Relaxed structures from a DFT study of an adatom of Au on free-standing monolayer 2H-MoTe2

They can include metastable forms and reference structures, such as a clean host or a free molecule. Learned potentials proposed many of the starting structures, and made any amorphous part.

A slab (AuMo36Te72, net moment 1 μB), relaxed in HSE06:
109
Lattice="21.0747 0 0 -10.5374 18.2512 0 0 0 20" pbc="T T F"
Te 12.279 5.059 7.149
Te 10.522 8.103 7.149
Te 14.036 8.103 7.148
Te -0.013 2.018 7.183
Te 3.496 2.018 7.182
Te 7.015 2.015 7.153
Te 10.524 2.016 7.152
Te 14.033 2.016 7.151
Te 17.543 2.015 7.154
Te -1.77 5.066 7.153
Te 1.742 5.05 7.172
Te 5.253 5.066 7.153
Te 8.765 5.06 7.152
Te 15.793 5.06 7.152
Te -3.525 8.105 7.152
Te -0.013 8.098 7.163
Te 3.496 8.098 7.162
Te 7.008 8.105 7.152
Te -5.28 11.144 7.152
Te -1.769 11.145 7.158
Te 1.741 11.144 7.16
Te 5.252 11.145 7.158
Te 8.763 11.144 7.151
Te 12.279 11.146 7.153
Te -7.035 14.184 7.153
Te -3.53 14.19 7.163
Te -0.015 14.187 7.16
Te 3.498 14.187 7.159
Te 7.013 14.19 7.163
Te 10.518 14.184 7.153
Te -8.796 17.231 7.183
Te -5.292 17.233 7.172
Te -1.776 17.228 7.162
Te 1.741 17.226 7.158
Te 5.258 17.228 7.163
Te 8.775 17.233 7.171
Mo 5.274 3.045 8.938
Mo 8.771 3.031 8.939
Mo 12.279 3.032 8.938
Mo 15.786 3.03 8.94
Mo 19.283 3.045 8.938
Mo 7.011 6.08 8.939
Mo 10.523 6.075 8.935
Mo 14.034 6.076 8.935
Mo 17.548 6.08 8.939
Mo -1.772 9.117 8.944
Mo 1.742 9.117 8.948
Mo 5.255 9.116 8.944
Mo 8.766 9.117 8.938
Mo 12.279 9.115 8.935
Mo 15.791 9.116 8.938
Mo -3.528 12.157 8.944
Mo -0.015 12.158 8.947
Mo 3.497 12.159 8.947
Mo 7.011 12.157 8.944
Mo 10.517 12.155 8.939
Mo 14.04 12.156 8.939
Mo -1.771 15.2 8.948
Mo 1.742 15.199 8.947
Mo 5.253 15.2 8.948
Mo 12.279 15.176 8.938
Mo -0.015 18.243 8.944
Mo 3.497 18.244 8.944
Mo 1.742 3.032 8.975
Mo -0.015 6.071 8.952
Mo 3.498 6.071 8.952
Mo -5.287 15.203 8.952
Mo 8.77 15.203 8.952
Mo -7.04 18.243 8.975
Mo -3.53 18.244 8.952
Mo 7.014 18.243 8.952
Mo 10.522 18.242 8.975
Te 7.021 2.024 10.734
Te 10.526 2.021 10.729
Te 14.032 2.021 10.73
Te 17.537 2.024 10.734
Te -1.781 5.067 10.735
Te 1.742 5.07 10.75
Te 5.264 5.067 10.734
Te 8.77 5.062 10.723
Te 12.279 5.062 10.723
Te 15.788 5.062 10.723
Te -3.531 8.104 10.729
Te -0.017 8.104 10.734
Te 3.5 8.104 10.735
Te 7.014 8.104 10.729
Te 10.524 8.102 10.723
Te 14.034 8.102 10.724
Te -5.284 11.14 10.729
Te -1.772 11.144 10.732
Te 1.742 11.145 10.735
Te 5.255 11.144 10.732
Te 8.767 11.14 10.73
Te 12.279 11.141 10.722
Te -7.039 14.175 10.735
Te -3.527 14.183 10.734
Te -0.014 14.186 10.735
Te 3.497 14.186 10.735
Te 7.01 14.183 10.734
Te 10.522 14.174 10.734
Te -5.276 17.224 10.75
Te -1.768 17.23 10.735
Te 1.742 17.229 10.732
Te 5.251 17.229 10.734
Te -0.025 2.025 10.752
Te 3.508 2.025 10.751
Te -8.796 17.216 10.751
Te 8.758 17.223 10.751
Au 1.755 1.014 12.852

A slab (AuMo36Te72, charge -1), relaxed in r2SCAN+rVV10:
109
Lattice="21.2375 0 0 -10.6187 18.3922 0 0 0 20" pbc="T T F"
Te 3.533 2.049 7.146
Te 7.075 2.041 7.145
Te 10.62 2.04 7.141
Te 14.164 2.041 7.145
Te 17.707 2.049 7.146
Te 5.304 5.113 7.147
Te 8.847 5.111 7.142
Te 12.393 5.111 7.142
Te 15.935 5.113 7.147
Te 7.073 8.177 7.148
Te 10.62 8.18 7.144
Te 14.166 8.178 7.147
Te 8.841 11.243 7.146
Te 12.399 11.244 7.146
Te -5.307 17.361 7.145
Te -1.768 17.363 7.148
Te 1.77 17.363 7.148
Te 5.309 17.361 7.145
Te 0.001 2.017 7.189
Te -1.762 5.101 7.165
Te 1.764 5.102 7.165
Te -3.534 8.177 7.158
Te 0.001 8.174 7.163
Te 3.536 8.177 7.158
Te -5.311 11.249 7.164
Te -1.769 11.24 7.163
Te 1.771 11.24 7.163
Te 5.313 11.249 7.164
Te -7.101 14.319 7.19
Te -3.548 14.303 7.165
Te 0.001 14.3 7.158
Te 3.55 14.303 7.165
Te 7.103 14.318 7.19
Te 10.62 14.324 7.194
Te -8.865 17.361 7.195
Te 8.867 17.361 7.195
Mo 3.56 0.01 8.925
Mo 17.679 0.01 8.924
Mo 5.308 3.071 8.938
Mo 8.851 3.065 8.933
Mo 12.389 3.065 8.933
Mo 15.931 3.071 8.938
Mo -3.538 6.132 8.949
Mo 3.54 6.132 8.949
Mo 7.078 6.132 8.939
Mo 10.62 6.13 8.933
Mo 14.162 6.132 8.938
Mo -5.307 9.197 8.949
Mo 5.308 9.197 8.949
Mo 8.845 9.196 8.938
Mo 12.395 9.195 8.938
Mo 10.619 12.24 8.925
Mo -1.768 15.325 8.949
Mo 1.77 15.325 8.949
Mo -3.536 18.387 8.938
Mo 0.001 18.39 8.939
Mo 3.538 18.387 8.938
Mo 1.773 3.062 8.962
Mo 19.466 3.062 8.962
Mo 0.001 6.134 8.958
Mo -1.767 9.197 8.956
Mo 1.769 9.197 8.956
Mo -3.537 12.26 8.958
Mo 0.001 12.26 8.956
Mo 3.539 12.26 8.958
Mo 7.084 12.259 8.962
Mo 14.156 12.26 8.962
Mo -5.309 15.332 8.962
Mo 5.311 15.332 8.962
Mo 8.865 15.335 9.014
Mo 12.375 15.335 9.014
Mo 10.62 18.377 9.014
Te 3.551 2.038 10.742
Te 7.081 2.044 10.726
Te 10.62 2.046 10.728
Te 14.159 2.044 10.726
Te 17.688 2.038 10.742
Te -1.772 5.109 10.749
Te 1.774 5.109 10.749
Te 5.313 5.107 10.736
Te 8.852 5.108 10.728
Te 12.388 5.108 10.727
Te 15.926 5.107 10.736
Te -3.541 8.173 10.744
Te 3.542 8.173 10.744
Te 7.083 8.173 10.736
Te 10.62 8.173 10.726
Te 14.157 8.173 10.736
Te -5.31 11.237 10.749
Te 5.312 11.237 10.749
Te 8.86 11.233 10.742
Te 12.38 11.233 10.742
Te -3.537 14.308 10.749
Te 0.001 14.307 10.745
Te 3.539 14.308 10.749
Te -5.307 17.382 10.743
Te -1.769 17.373 10.736
Te 1.771 17.374 10.736
Te 5.309 17.382 10.743
Te 0.001 2.053 10.775
Te 0.001 8.176 10.752
Te -1.768 11.239 10.752
Te 1.77 11.239 10.752
Te -7.07 14.301 10.775
Te 7.072 14.3 10.774
Te 10.619 14.281 10.813
Te -8.827 17.382 10.813
Te 8.829 17.383 10.812
Au 10.619 16.348 12.859

A slab (AuMo36Te72, charge -1), relaxed in r2SCAN+rVV10:
109
Lattice="21.2375 0 0 -10.6187 18.3922 0 0 0 20" pbc="T T F"
Te 3.537 2.042 7.14
Te 7.077 2.04 7.132
Te 10.619 2.04 7.131
Te 14.161 2.04 7.131
Te 17.702 2.042 7.139
Te -1.766 5.101 7.139
Te 1.767 5.101 7.139
Te 5.305 5.109 7.132
Te 8.847 5.108 7.13
Te 12.39 5.108 7.13
Te 15.933 5.109 7.131
Te -3.536 8.175 7.133
Te 0.001 8.172 7.136
Te 3.537 8.174 7.135
Te 7.076 8.176 7.131
Te 10.619 8.177 7.13
Te 14.162 8.177 7.131
Te -5.307 11.243 7.134
Te -1.768 11.241 7.136
Te 1.769 11.24 7.136
Te 5.308 11.243 7.134
Te 8.847 11.244 7.131
Te 12.391 11.244 7.132
Te -7.084 14.313 7.139
Te -3.541 14.307 7.137
Te 0 14.305 7.137
Te 3.542 14.307 7.137
Te 7.085 14.312 7.14
Te 10.619 14.309 7.139
Te -5.318 17.372 7.14
Te -1.771 17.368 7.135
Te 1.771 17.368 7.134
Te 5.318 17.372 7.139
Te 0.001 2.026 7.155
Te -8.864 17.379 7.155
Te 8.865 17.379 7.155
Mo 3.54 0.004 8.933
Mo 7.081 -0.002 8.928
Mo 17.698 0.005 8.932
Mo 1.774 3.064 8.932
Mo 5.315 3.068 8.925
Mo 8.849 3.064 8.923
Mo 12.389 3.064 8.923
Mo 15.924 3.068 8.924
Mo 19.464 3.063 8.932
Mo -3.538 6.133 8.927
Mo 0.001 6.132 8.932
Mo 3.538 6.132 8.927
Mo 7.078 6.132 8.923
Mo 10.619 6.131 8.921
Mo 14.16 6.132 8.922
Mo -5.306 9.198 8.926
Mo -1.768 9.197 8.929
Mo 1.769 9.198 8.929
Mo 5.308 9.198 8.926
Mo 8.848 9.197 8.923
Mo 12.39 9.197 8.923
Mo -7.076 12.262 8.927
Mo -3.537 12.262 8.929
Mo 0.001 12.262 8.93
Mo 3.538 12.262 8.93
Mo 7.077 12.262 8.928
Mo 10.619 12.257 8.925
Mo -5.308 15.327 8.933
Mo -1.769 15.325 8.93
Mo 1.769 15.326 8.93
Mo 5.309 15.327 8.933
Mo 8.854 15.325 8.932
Mo 12.385 15.324 8.932
Mo 0.001 18.39 8.927
Mo 3.539 18.39 8.927
Mo 0.001 0 8.973
Te 3.548 2.048 10.734
Te 7.079 2.044 10.72
Te 10.619 2.044 10.718
Te 14.16 2.044 10.719
Te 17.691 2.048 10.733
Te -1.769 5.107 10.725
Te 1.769 5.107 10.726
Te 5.31 5.109 10.719
Te 8.849 5.109 10.715
Te 12.389 5.109 10.715
Te 15.928 5.109 10.718
Te -3.539 8.174 10.721
Te 0 8.174 10.725
Te 3.539 8.174 10.721
Te 7.08 8.175 10.718
Te 10.619 8.175 10.715
Te 14.159 8.175 10.717
Te -5.309 11.241 10.721
Te -1.769 11.24 10.724
Te 1.77 11.24 10.724
Te 5.31 11.241 10.722
Te 8.85 11.24 10.719
Te 12.388 11.24 10.719
Te -7.08 14.307 10.726
Te -3.539 14.305 10.725
Te 0.001 14.305 10.724
Te 3.54 14.306 10.725
Te 7.081 14.307 10.726
Te 10.619 14.296 10.734
Te -5.311 17.371 10.726
Te -1.77 17.37 10.722
Te 1.771 17.371 10.722
Te 5.312 17.371 10.726
Te 0 2.05 10.779
Te -8.843 17.367 10.78
Te 8.844 17.368 10.78
Au -10.616 18.389 12.87

A slab (AuMo36Te72, charge -1, net moment 2 μB), relaxed in r2SCAN+rVV10:
109
Lattice="21.2375 0 0 -10.6187 18.3922 0 0 0 20" pbc="T T F"
Te 3.53 2.043 7.247
Te 7.072 2.042 7.229
Te 10.607 2.044 7.221
Te 14.144 2.043 7.219
Te 17.683 2.034 7.23
Te -0.008 2.057 7.237
Te -1.778 5.115 7.226
Te 1.76 5.126 7.223
Te 5.293 5.109 7.24
Te 8.833 5.115 7.221
Te 12.375 5.116 7.22
Te 15.919 5.112 7.218
Te -3.549 8.18 7.224
Te -0.011 8.184 7.231
Te 3.527 8.183 7.232
Te 7.066 8.182 7.232
Te 10.602 8.182 7.222
Te 14.145 8.184 7.221
Te -5.315 11.246 7.221
Te -1.783 11.247 7.23
Te 1.756 11.245 7.232
Te 5.295 11.243 7.229
Te 8.839 11.252 7.233
Te 12.368 11.253 7.229
Te -7.089 14.325 7.249
Te -0.015 14.303 7.231
Te 3.522 14.3 7.226
Te 7.065 14.304 7.244
Te 10.614 14.329 7.242
Te -5.281 17.357 7.219
Te -1.762 17.362 7.218
Te 1.757 17.363 7.219
Te 5.275 17.362 7.219
Te 8.781 17.351 7.185
Te -3.558 14.312 7.252
Te -8.865 17.422 7.319
Mo 3.655 0.006 9.049
Mo 21.06 0.002 9.017
Mo 1.77 3.112 9.033
Mo 5.308 3.064 9.029
Mo 8.843 3.074 9.014
Mo 12.377 3.069 9.01
Mo 15.909 3.068 9.011
Mo 19.444 3.077 9.017
Mo -0.005 6.143 9.022
Mo 3.518 6.146 9.027
Mo 7.072 6.137 9.021
Mo 10.603 6.138 9.014
Mo 14.149 6.137 9.01
Mo 17.684 6.136 9.014
Mo -1.783 9.205 9.021
Mo 1.758 9.206 9.025
Mo 5.296 9.205 9.025
Mo 8.84 9.205 9.021
Mo 12.371 9.201 9.014
Mo 15.917 9.202 9.014
Mo -3.55 12.259 9.03
Mo -0.014 12.263 9.027
Mo 3.528 12.263 9.025
Mo 7.061 12.254 9.027
Mo 10.6 12.283 9.031
Mo 14.153 12.252 9.009
Mo -1.773 15.332 9.029
Mo 1.757 15.324 9.021
Mo 5.279 15.328 9.022
Mo 8.834 15.345 9.032
Mo -3.512 18.38 9.011
Mo 0 18.388 9.014
Mo 3.515 18.39 9.014
Mo 7.039 18.364 9.017
Mo -5.319 15.343 9.056
Mo 12.379 15.315 9.053
Te 7.084 2.041 10.809
Te 10.612 2.047 10.803
Te 14.143 2.047 10.804
Te 17.676 2.038 10.799
Te -0.02 2.062 10.807
Te 3.533 2.059 10.831
Te -1.785 5.114 10.809
Te 1.756 5.133 10.832
Te 5.299 5.113 10.812
Te 8.84 5.113 10.811
Te 12.378 5.114 10.802
Te 15.915 5.111 10.805
Te -3.554 8.176 10.809
Te -0.015 8.183 10.815
Te 3.528 8.184 10.82
Te 7.069 8.179 10.813
Te 10.608 8.178 10.811
Te 14.145 8.178 10.804
Te -5.323 11.236 10.816
Te -1.781 11.24 10.822
Te 1.757 11.244 10.82
Te 5.294 11.242 10.823
Te 8.837 11.245 10.82
Te 12.376 11.243 10.809
Te -7.09 14.301 10.842
Te -3.541 14.302 10.828
Te -0.008 14.305 10.821
Te 3.521 14.304 10.819
Te 7.058 14.305 10.811
Te 10.6 14.321 10.84
Te -8.869 17.433 10.759
Te -1.757 17.374 10.82
Te 1.757 17.369 10.814
Te 5.271 17.369 10.817
Te -5.263 17.369 10.872
Te 8.772 17.359 10.859
Au -7.28 16.436 12.815

A slab (AuMo36Te72, charge -1), relaxed in HSE06:
109
Lattice="21.0747 0 0 -10.5374 18.2512 0 0 0 20" pbc="T T F"
Te 0 2.002 7.135
Te 3.505 2.032 7.093
Te 7.02 2.025 7.092
Te 10.538 2.024 7.09
Te 14.055 2.024 7.093
Te 17.57 2.031 7.094
Te -1.75 5.063 7.111
Te 1.751 5.064 7.111
Te 5.263 5.074 7.095
Te 8.778 5.071 7.089
Te 12.297 5.071 7.089
Te 15.813 5.073 7.094
Te -3.507 8.114 7.104
Te 0.001 8.112 7.111
Te 3.508 8.115 7.106
Te 7.018 8.115 7.096
Te 10.537 8.117 7.091
Te 14.056 8.115 7.094
Te -5.271 11.162 7.109
Te -1.756 11.154 7.111
Te 1.758 11.154 7.113
Te 5.271 11.163 7.113
Te 8.773 11.159 7.095
Te 12.301 11.158 7.093
Te -7.047 14.209 7.134
Te -3.52 14.194 7.11
Te 0.001 14.19 7.107
Te 3.522 14.193 7.114
Te 7.047 14.208 7.137
Te 10.537 14.216 7.139
Te -8.799 17.227 7.138
Te -5.269 17.229 7.093
Te -1.755 17.23 7.096
Te 1.757 17.23 7.097
Te 5.269 17.228 7.096
Te 8.799 17.227 7.14
Mo 3.527 0.008 8.866
Mo 17.548 0.008 8.868
Mo 1.759 3.04 8.899
Mo 5.267 3.046 8.877
Mo 8.782 3.042 8.873
Mo 12.293 3.042 8.874
Mo 15.809 3.046 8.878
Mo 19.316 3.04 8.9
Mo -3.511 6.085 8.888
Mo 0 6.086 8.898
Mo 3.512 6.085 8.889
Mo 7.023 6.085 8.879
Mo 10.538 6.083 8.873
Mo 14.052 6.085 8.878
Mo -5.267 9.126 8.887
Mo -1.755 9.126 8.896
Mo 1.755 9.126 8.897
Mo 5.267 9.126 8.89
Mo 8.777 9.125 8.878
Mo 12.299 9.125 8.876
Mo -3.511 12.166 8.897
Mo 0 12.166 8.898
Mo 3.511 12.166 8.901
Mo 7.029 12.166 8.902
Mo 10.538 12.151 8.866
Mo 14.047 12.165 8.898
Mo -5.268 15.213 8.899
Mo -1.755 15.208 8.889
Mo 1.756 15.208 8.891
Mo 5.269 15.213 8.903
Mo -3.51 18.247 8.878
Mo 0 18.249 8.88
Mo 3.51 18.247 8.88
Mo 8.796 15.217 8.952
Mo 12.279 15.218 8.95
Mo 10.538 18.235 8.951
Te 0 2.039 10.703
Te 3.522 2.022 10.674
Te 7.025 2.028 10.659
Te 10.537 2.03 10.661
Te 14.05 2.029 10.66
Te 17.553 2.022 10.675
Te -1.76 5.069 10.68
Te 1.76 5.069 10.681
Te 5.272 5.068 10.669
Te 8.783 5.069 10.66
Te 12.292 5.069 10.66
Te 15.804 5.068 10.668
Te -3.515 8.11 10.676
Te 0 8.112 10.685
Te 3.515 8.11 10.678
Te 7.029 8.11 10.669
Te 10.538 8.111 10.658
Te 14.047 8.11 10.667
Te 8.793 11.148 10.675
Te 12.284 11.148 10.673
Te -5.271 11.151 10.68
Te -1.756 11.153 10.684
Te 1.755 11.153 10.686
Te 5.272 11.15 10.683
Te -7.015 14.19 10.702
Te -3.512 14.199 10.681
Te 0 14.198 10.679
Te 3.512 14.199 10.684
Te 7.017 14.19 10.706
Te 10.539 14.179 10.746
Te -8.767 17.245 10.746
Te -5.269 17.248 10.674
Te -1.757 17.241 10.669
Te 1.757 17.241 10.67
Te 5.27 17.249 10.677
Te 8.769 17.245 10.747
Au 10.536 16.22 12.911

A slab (AuMo36Te72, charge -1), relaxed in HSE06:
109
Lattice="21.0747 0 0 -10.5374 18.2512 0 0 0 20" pbc="T T F"
Te 0 2.009 7.094
Te 3.509 2.026 7.081
Te 7.023 2.024 7.074
Te 10.537 2.024 7.074
Te 14.051 2.024 7.073
Te 17.566 2.026 7.08
Te -1.752 5.06 7.081
Te 1.753 5.06 7.082
Te 5.265 5.07 7.074
Te 8.779 5.069 7.073
Te 12.295 5.069 7.072
Te 15.81 5.07 7.072
Te -3.509 8.112 7.077
Te 0 8.109 7.079
Te 3.509 8.112 7.078
Te 7.022 8.114 7.074
Te 10.537 8.114 7.072
Te 14.053 8.114 7.073
Te -5.267 11.157 7.077
Te -1.755 11.154 7.08
Te 1.756 11.154 7.08
Te 5.267 11.157 7.078
Te 8.779 11.157 7.074
Te 12.296 11.157 7.073
Te -7.031 14.204 7.083
Te -3.515 14.197 7.08
Te 0 14.195 7.081
Te 3.515 14.197 7.08
Te 7.032 14.203 7.083
Te 10.537 14.2 7.08
Te -8.797 17.247 7.095
Te -5.279 17.239 7.083
Te -1.758 17.235 7.078
Te 1.758 17.234 7.078
Te 5.279 17.239 7.082
Te 8.798 17.247 7.095
Mo 0 0.001 8.908
Mo 3.51 0.006 8.867
Mo 7.025 -0.001 8.863
Mo 14.05 -0.001 8.862
Mo 17.565 0.006 8.866
Mo 1.76 3.037 8.867
Mo 5.274 3.045 8.859
Mo 8.781 3.04 8.859
Mo 12.293 3.04 8.858
Mo 15.801 3.045 8.858
Mo 19.315 3.037 8.866
Mo -3.511 6.085 8.861
Mo 0 6.085 8.867
Mo 3.512 6.085 8.863
Mo 7.023 6.085 8.859
Mo 10.538 6.084 8.857
Mo 14.051 6.085 8.857
Mo -5.266 9.127 8.861
Mo -1.755 9.126 8.865
Mo 1.755 9.127 8.865
Mo 5.267 9.127 8.862
Mo 8.78 9.126 8.858
Mo 12.295 9.126 8.858
Mo -7.023 12.168 8.862
Mo -3.511 12.168 8.865
Mo 0 12.168 8.867
Mo 3.511 12.168 8.866
Mo 7.023 12.168 8.863
Mo 10.537 12.162 8.859
Mo -5.268 15.209 8.868
Mo -1.756 15.208 8.866
Mo 1.756 15.208 8.866
Mo 5.268 15.209 8.868
Mo 8.788 15.208 8.867
Mo 12.287 15.208 8.867
Mo 0 18.249 8.863
Te 7.024 2.029 10.647
Te 10.538 2.028 10.646
Te 14.051 2.029 10.646
Te 5.269 5.069 10.647
Te 8.781 5.07 10.643
Te 12.294 5.07 10.642
Te 15.806 5.069 10.645
Te -3.512 8.11 10.649
Te 3.512 8.11 10.65
Te 7.025 8.112 10.646
Te 10.538 8.112 10.643
Te 14.05 8.112 10.645
Te -5.27 11.155 10.649
Te 8.782 11.154 10.647
Te 12.293 11.154 10.646
Te 0 2.026 10.707
Te 3.522 2.034 10.661
Te 17.553 2.034 10.66
Te -1.755 5.065 10.651
Te 1.755 5.065 10.652
Te 0 8.11 10.653
Te -1.757 11.153 10.652
Te 1.757 11.153 10.653
Te 5.27 11.155 10.65
Te -7.029 14.199 10.652
Te -3.514 14.196 10.654
Te 0 14.196 10.653
Te 3.514 14.196 10.654
Te 7.029 14.199 10.652
Te 10.537 14.185 10.661
Te -8.783 17.238 10.708
Te -5.274 17.239 10.653
Te -1.758 17.238 10.65
Te 1.758 17.238 10.65
Te 5.274 17.239 10.652
Te 8.783 17.239 10.707
Au -0.001 0.002 12.928

A slab (AuMo36Te72, charge -1, net moment 2 μB), relaxed in HSE06:
109
Lattice="21.0747 0 0 -10.5374 18.2512 0 0 0 20" pbc="T T F"
Te 10.545 2.024 7.145
Te 14.05 2.024 7.145
Te 1.763 5.099 7.133
Te 12.298 5.072 7.15
Te 15.813 5.069 7.148
Te 10.542 8.117 7.147
Te 14.054 8.118 7.147
Te -5.257 11.156 7.145
Te 5.272 11.152 7.149
Te 3.512 14.185 7.148
Te -5.196 17.206 7.108
Te -1.724 17.224 7.145
Te 1.761 17.225 7.149
Te 5.245 17.224 7.143
Te 8.713 17.209 7.094
Te 0.003 2.039 7.171
Te 3.517 2.028 7.181
Te 7.035 2.014 7.162
Te 17.561 2.012 7.163
Te -1.749 5.075 7.151
Te 5.272 5.07 7.154
Te 8.783 5.069 7.151
Te -3.506 8.116 7.151
Te 0.005 8.118 7.153
Te 3.52 8.116 7.155
Te 7.032 8.116 7.155
Te -1.748 11.154 7.151
Te 1.762 11.152 7.155
Te 8.788 11.161 7.152
Te 12.296 11.17 7.163
Te -7.012 14.213 7.161
Te -3.505 14.193 7.178
Te 0.008 14.186 7.15
Te 7.026 14.19 7.171
Te 10.547 14.217 7.159
Te -8.778 17.297 7.261
Mo 8.798 3.038 8.934
Mo 12.298 3.039 8.932
Mo 15.797 3.039 8.933
Mo 1.761 3.124 8.947
Mo 5.29 3.053 8.942
Mo 19.307 3.058 8.938
Mo -3.507 6.089 8.935
Mo 0.011 6.095 8.94
Mo 3.513 6.093 8.941
Mo 7.03 6.089 8.937
Mo 10.54 6.089 8.933
Mo 14.057 6.088 8.932
Mo -5.266 9.131 8.934
Mo -1.75 9.132 8.938
Mo 1.762 9.129 8.94
Mo 5.275 9.133 8.94
Mo 8.793 9.133 8.938
Mo 12.296 9.125 8.934
Mo -7 12.172 8.932
Mo -3.502 12.151 8.944
Mo 0.006 12.165 8.942
Mo 3.519 12.165 8.941
Mo 7.025 12.15 8.942
Mo 10.527 12.188 8.944
Mo -1.728 15.206 8.944
Mo 1.761 15.196 8.939
Mo 5.25 15.206 8.94
Mo 8.783 15.228 8.947
Mo -3.472 18.214 8.936
Mo 0.017 18.247 8.935
Mo 3.505 18.247 8.935
Mo 6.995 18.209 8.938
Mo 10.334 18.235 8.94
Mo -5.259 15.227 8.963
Mo 12.307 15.175 8.96
Mo -6.824 18.225 8.955
Te -8.762 17.299 10.629
Te -0.004 2.047 10.714
Te 3.523 2.04 10.717
Te 7.042 2.015 10.714
Te 10.548 2.026 10.722
Te 14.049 2.027 10.722
Te 17.556 2.015 10.709
Te -1.754 5.076 10.724
Te 5.276 5.074 10.726
Te 8.787 5.068 10.719
Te 12.299 5.072 10.715
Te 15.811 5.069 10.718
Te -3.51 8.114 10.72
Te 0.003 8.118 10.726
Te 3.521 8.117 10.726
Te 7.034 8.115 10.722
Te 10.545 8.114 10.723
Te 14.054 8.114 10.719
Te -1.747 11.149 10.732
Te -5.262 11.15 10.73
Te 1.763 11.152 10.727
Te 5.271 11.151 10.733
Te 8.787 11.155 10.731
Te 12.301 11.162 10.713
Te -3.492 14.185 10.725
Te 0.013 14.187 10.733
Te 3.511 14.186 10.731
Te 7.02 14.189 10.715
Te 10.537 14.21 10.745
Te -1.721 17.23 10.733
Te 1.761 17.229 10.724
Te 5.241 17.228 10.731
Te 1.761 5.106 10.753
Te -7.013 14.199 10.752
Te -5.184 17.216 10.805
Te 8.703 17.213 10.79
Au -7.597 16.355 12.906

A slab (AuMo36Te72, charge +1), relaxed in rev-vdW-DF2:
109
Lattice="21.2289 0 0 -10.6145 18.3848 0 0 0 20" pbc="T T F"
Te 7.088 2.046 7.225
Te 10.619 2.043 7.22
Te 14.149 2.043 7.22
Te 17.68 2.046 7.225
Te -1.778 5.115 7.225
Te 1.769 5.105 7.231
Te 5.316 5.115 7.225
Te 8.847 5.107 7.224
Te 12.384 5.107 7.217
Te 15.921 5.107 7.224
Te -3.54 8.174 7.22
Te -0.001 8.164 7.234
Te 3.54 8.164 7.234
Te 7.079 8.174 7.22
Te 10.615 8.17 7.217
Te 14.152 8.17 7.217
Te -5.306 11.231 7.22
Te -1.769 11.235 7.227
Te 1.769 11.233 7.227
Te 5.308 11.235 7.227
Te 8.844 11.231 7.22
Te 12.384 11.234 7.224
Te -7.074 14.287 7.225
Te -3.545 14.301 7.234
Te -0.002 14.3 7.227
Te 3.54 14.3 7.227
Te 7.084 14.301 7.234
Te 10.612 14.287 7.225
Te -5.308 17.364 7.231
Te -1.774 17.368 7.234
Te 1.769 17.364 7.227
Te 5.313 17.368 7.234
Te 8.847 17.364 7.231
Te -0.014 2.051 7.256
Te 3.553 2.051 7.257
Te -8.845 17.346 7.258
Mo 7.064 0.006 9.048
Mo 10.616 0.006 9.038
Mo 14.152 0.006 9.038
Mo 17.703 0.006 9.048
Mo 5.349 3.088 9.045
Mo 8.856 3.062 9.037
Mo 12.384 3.066 9.032
Mo 15.912 3.062 9.037
Mo 19.419 3.088 9.045
Mo -3.542 6.137 9.037
Mo 0 6.114 9.048
Mo 3.538 6.114 9.048
Mo 7.08 6.137 9.037
Mo 10.618 6.13 9.029
Mo 14.15 6.13 9.029
Mo -1.775 9.19 9.038
Mo 1.769 9.189 9.039
Mo 5.314 9.19 9.038
Mo 8.848 9.191 9.032
Mo 12.384 9.188 9.029
Mo 15.92 9.191 9.032
Mo -7.069 12.248 9.037
Mo 10.608 12.248 9.037
Mo -3.543 12.252 9.038
Mo -0.001 12.256 9.037
Mo 3.539 12.256 9.037
Mo 7.082 12.252 9.038
Mo -5.32 15.328 9.048
Mo -1.771 15.322 9.039
Mo 1.769 15.321 9.037
Mo 5.31 15.322 9.039
Mo 8.858 15.328 9.048
Mo 12.384 15.271 9.046
Mo 1.769 3.078 9.054
Mo -7.063 18.378 9.054
Mo 10.601 18.378 9.054
Te 10.624 2.046 10.85
Te 14.144 2.046 10.85
Te -0.013 2.05 10.827
Te 3.551 2.05 10.826
Te 8.855 5.112 10.843
Te 12.384 5.109 10.842
Te 15.913 5.112 10.843
Te -3.545 8.177 10.85
Te -0.004 8.172 10.848
Te 3.542 8.172 10.848
Te 7.084 8.177 10.85
Te 10.617 8.169 10.842
Te 14.151 8.169 10.842
Te -5.305 11.225 10.85
Te -1.769 11.235 10.848
Te 1.769 11.235 10.848
Te 5.308 11.235 10.848
Te 12.384 11.224 10.843
Te -3.539 14.295 10.848
Te 0 14.299 10.849
Te 3.538 14.299 10.849
Te 7.077 14.295 10.848
Te -8.845 17.349 10.825
Te -1.766 17.366 10.848
Te 1.769 17.364 10.848
Te 5.304 17.366 10.849
Te 7.103 2.048 10.858
Te 17.664 2.048 10.859
Te -1.787 5.127 10.859
Te 1.769 5.119 10.87
Te 5.325 5.128 10.859
Te 8.844 11.225 10.85
Te -7.067 14.273 10.859
Te 10.605 14.272 10.859
Te -5.296 17.357 10.87
Te 8.835 17.357 10.87
Au 1.773 1.011 12.783
